Relaxed structures: GaAs0.375Sb0.625/In0.1875Al0.75Ga0.0625As on InP(001)

Each layer is strained to the substrate's lattice, and an alloy is one quasirandom cell.

A superlattice of the two layers (Al18As35Ga26In4Sb13), relaxed in r2SCAN:
96
Lattice="8.3226 0 0 0 8.3226 0 0 0 34.732" pbc="T T T"
Ga 0.099 0.001 0.785
Ga 4.075 0.03 0.75
Ga 4.074 4.133 0.787
Ga 0.099 4.16 0.781
As 2.101 0.014 2.242
Sb 6.232 0.018 2.25
As 2.092 4.147 2.255
Sb 6.24 4.144 2.261
Ga 2.144 6.244 3.625
Ga 2.086 2.08 3.688
Ga 6.244 2.079 3.843
Ga 6.148 6.245 3.779
As 4.134 2.081 5.149
As 4.116 6.243 5.145
As 0.03 2.079 5.157
Sb 0.019 6.245 5.205
Ga 4.143 0.003 6.535
Ga 4.143 4.159 6.536
Ga 0.009 0.124 6.651
Ga 0.01 4.038 6.651
Sb 2.111 0.042 8.177
Sb 6.205 0.039 8.181
Sb 2.113 4.121 8.181
Sb 6.204 4.124 8.184
Ga 2.077 6.246 9.681
Ga 6.246 6.245 9.732
Ga 2.186 2.079 9.803
Ga 6.127 2.079 9.846
Sb 0.027 2.082 11.311
As 4.124 2.072 11.298
Sb 0.035 6.244 11.306
Sb 4.129 6.252 11.281
Ga 4.072 4.058 12.749
Ga 4.078 0.106 12.79
Ga 0.109 0.003 12.902
Ga 0.107 4.162 12.901
As 2.13 0.036 14.324
Sb 6.218 0.04 14.33
As 2.149 4.133 14.295
Sb 6.191 4.131 14.295
Ga 2.208 6.234 15.665
Ga 2.111 2.099 15.771
Ga 6.079 6.234 15.82
Ga 6.227 2.102 15.932
Sb 0.019 6.162 17.137
As 0.039 2.172 17.193
As 4.13 2.074 17.273
As 4.105 6.251 17.278
Al 4.14 4.15 18.639
Al 4.138 0.012 18.684
In 0.02 0.078 18.747
Ga 0.024 4.09 18.723
As 2.119 4.135 20.085
As 6.207 4.141 20.051
As 2.196 0.019 20.205
As 6.127 0.012 20.169
Al 2.129 2.11 21.528
Al 6.191 2.109 21.504
Al 2.113 6.208 21.464
Al 6.207 6.208 21.468
As 8.318 2.176 22.811
As 0.011 6.142 22.767
As 4.146 6.226 22.885
As 4.165 2.09 22.956
Al 0.019 4.179 24.266
Al 4.149 4.182 24.289
In 0.021 8.303 24.277
Al 4.144 8.296 24.299
As 6.239 4.263 25.601
As 2.093 4.164 25.692
As 6.148 8.218 25.716
As 2.178 8.32 25.808
Al 2.118 2.116 27.133
In 6.208 2.116 27.118
Al 2.114 6.207 27.131
Al 6.21 6.202 27.119
As 8.318 6.146 28.436
As 0.093 2.173 28.527
As 4.168 6.219 28.563
As 4.069 2.094 28.652
Ga 0.012 4.184 29.948
Al 4.155 4.176 29.992
In 0.006 8.295 29.956
Al 4.155 8.3 29.97
As 2.074 4.184 31.354
As 6.254 4.166 31.365
As 2.177 8.3 31.429
As 6.149 8.316 31.441
Al 2.08 2.096 32.708
Al 6.243 2.096 32.768
Al 2.096 6.226 32.759
Al 6.232 6.225 32.791
As 0.036 2.078 34.112
As 4.126 2.104 34.095
As 0.032 6.243 34.126
As 4.136 6.22 34.153
